Relaxed structures: P63/mmc Mg(0001) on P-6m2 LiPd(10-11)

6 cells of Mg(0001) on 4 of LiPd(10-11), with [1-100] along [1-210]; the film is strained by +1.5% and +1.2% in the plane and −0.5% along its normal. The learned potential PET-MAD placed the film on the substrate, for up to three pairs of terminations. DFT then relaxed up to 6 Å on each side of the interface, with the rest of the substrate held and the rest of the film rigid, and the same atoms of each slab alone.

The interface (Li24Mg30Pd24), relaxed in r2SCAN+rVV10:
78
Lattice="-5.5204 0 0 0 -9.5394 0 0 0 35.84" pbc="T T F"
Pd -4.134 -8.684 6.51
Pd -1.374 -8.684 6.51
Li -4.136 -6.146 6.507
Li -1.376 -6.146 6.507
Pd -5.514 -3.914 6.51
Pd -2.754 -3.914 6.51
Li -5.516 -1.377 6.507
Li -2.756 -1.377 6.507
Pd -5.517 -7.419 8.477
Pd -2.757 -7.419 8.477
Pd -4.137 -2.649 8.477
Pd -1.377 -2.649 8.477
Li -2.762 -4.889 8.741
Li -0.002 -4.889 8.741
Li -4.142 -0.12 8.741
Li -1.382 -0.12 8.741
Pd -4.139 -6.212 10.522
Pd -1.379 -6.212 10.522
Pd -5.519 -1.442 10.522
Pd -2.759 -1.442 10.522
Li -2.761 -8.401 10.824
Li -0.001 -8.401 10.824
Li -4.141 -3.631 10.824
Li -1.381 -3.631 10.824
Pd -5.518 -4.995 12.557
Pd -2.753 -4.979 12.577
Pd -4.141 -0.224 12.562
Pd -1.387 -0.207 12.579
Li -4.149 -7.176 12.888
Li -1.415 -7.179 12.898
Li -5.506 -2.406 12.884
Li -2.722 -2.412 12.895
Pd -5.508 -8.51 14.595
Pd -1.35 -3.804 14.647
Pd -4.153 -3.744 14.593
Pd -2.788 -8.563 14.656
Li -1.253 -1.175 14.945
Li -0.098 -6.004 14.97
Li -2.871 -5.944 14.956
Li -4.023 -1.236 14.965
Li -1.482 -7.718 16.605
Li -2.646 -2.951 16.578
Li -5.042 -9.485 16.855
Pd -4.099 -7.203 16.872
Li -4.583 -4.707 16.87
Pd -0.046 -2.436 16.86
Pd -1.628 -5.214 17.104
Pd -2.466 -0.456 17.1
Mg -0.467 -6.86 18.948
Mg -3.646 -2.096 18.915
Mg -3.377 -8.516 19.075
Mg -3.293 -5.482 19.088
Mg -0.749 -3.734 19.078
Mg -0.809 -0.688 19.089
Mg -1.558 -8.503 21.598
Mg -4.323 -6.943 21.647
Mg -1.544 -5.374 21.636
Mg -4.332 -3.775 21.567
Mg -1.617 -2.185 21.636
Mg -4.35 -0.585 21.596
Mg -3.418 -8.535 24.178
Mg -0.658 -6.945 24.178
Mg -3.418 -5.355 24.178
Mg -0.658 -3.765 24.178
Mg -3.418 -2.175 24.178
Mg -0.658 -0.585 24.178
Mg -1.578 -8.536 26.759
Mg -4.338 -6.946 26.759
Mg -1.578 -5.356 26.759
Mg -4.338 -3.766 26.759
Mg -1.578 -2.176 26.759
Mg -4.338 -0.586 26.759
Mg -3.417 -8.536 29.359
Mg -0.657 -6.946 29.359
Mg -3.417 -5.356 29.359
Mg -0.657 -3.767 29.359
Mg -3.417 -2.177 29.359
Mg -0.657 -0.587 29.359

The strained slab of P63/mmc Mg(0001) alone (Mg30), relaxed in r2SCAN+rVV10:
30
Lattice="-5.5204 0 0 0 -9.5394 0 0 0 24" pbc="T T F"
Mg -3.41 -8.538 6.821
Mg -0.65 -6.947 6.823
Mg -3.411 -5.357 6.823
Mg -0.652 -3.768 6.822
Mg -3.412 -2.178 6.823
Mg -0.65 -0.588 6.822
Mg -1.573 -8.536 9.421
Mg -4.332 -6.945 9.42
Mg -1.574 -5.355 9.422
Mg -4.334 -3.767 9.422
Mg -1.574 -2.177 9.421
Mg -4.333 -0.586 9.422
Mg -3.412 -8.537 11.998
Mg -0.652 -6.947 11.998
Mg -3.412 -5.357 11.998
Mg -0.652 -3.768 11.998
Mg -3.412 -2.178 11.998
Mg -0.652 -0.588 11.998
Mg -1.572 -8.538 14.579
Mg -4.332 -6.948 14.579
Mg -1.572 -5.358 14.579
Mg -4.332 -3.769 14.579
Mg -1.572 -2.179 14.579
Mg -4.332 -0.589 14.579
Mg -3.411 -8.539 17.178
Mg -0.651 -6.949 17.178
Mg -3.411 -5.359 17.178
Mg -0.651 -3.769 17.178
Mg -3.411 -2.179 17.178
Mg -0.651 -0.589 17.178
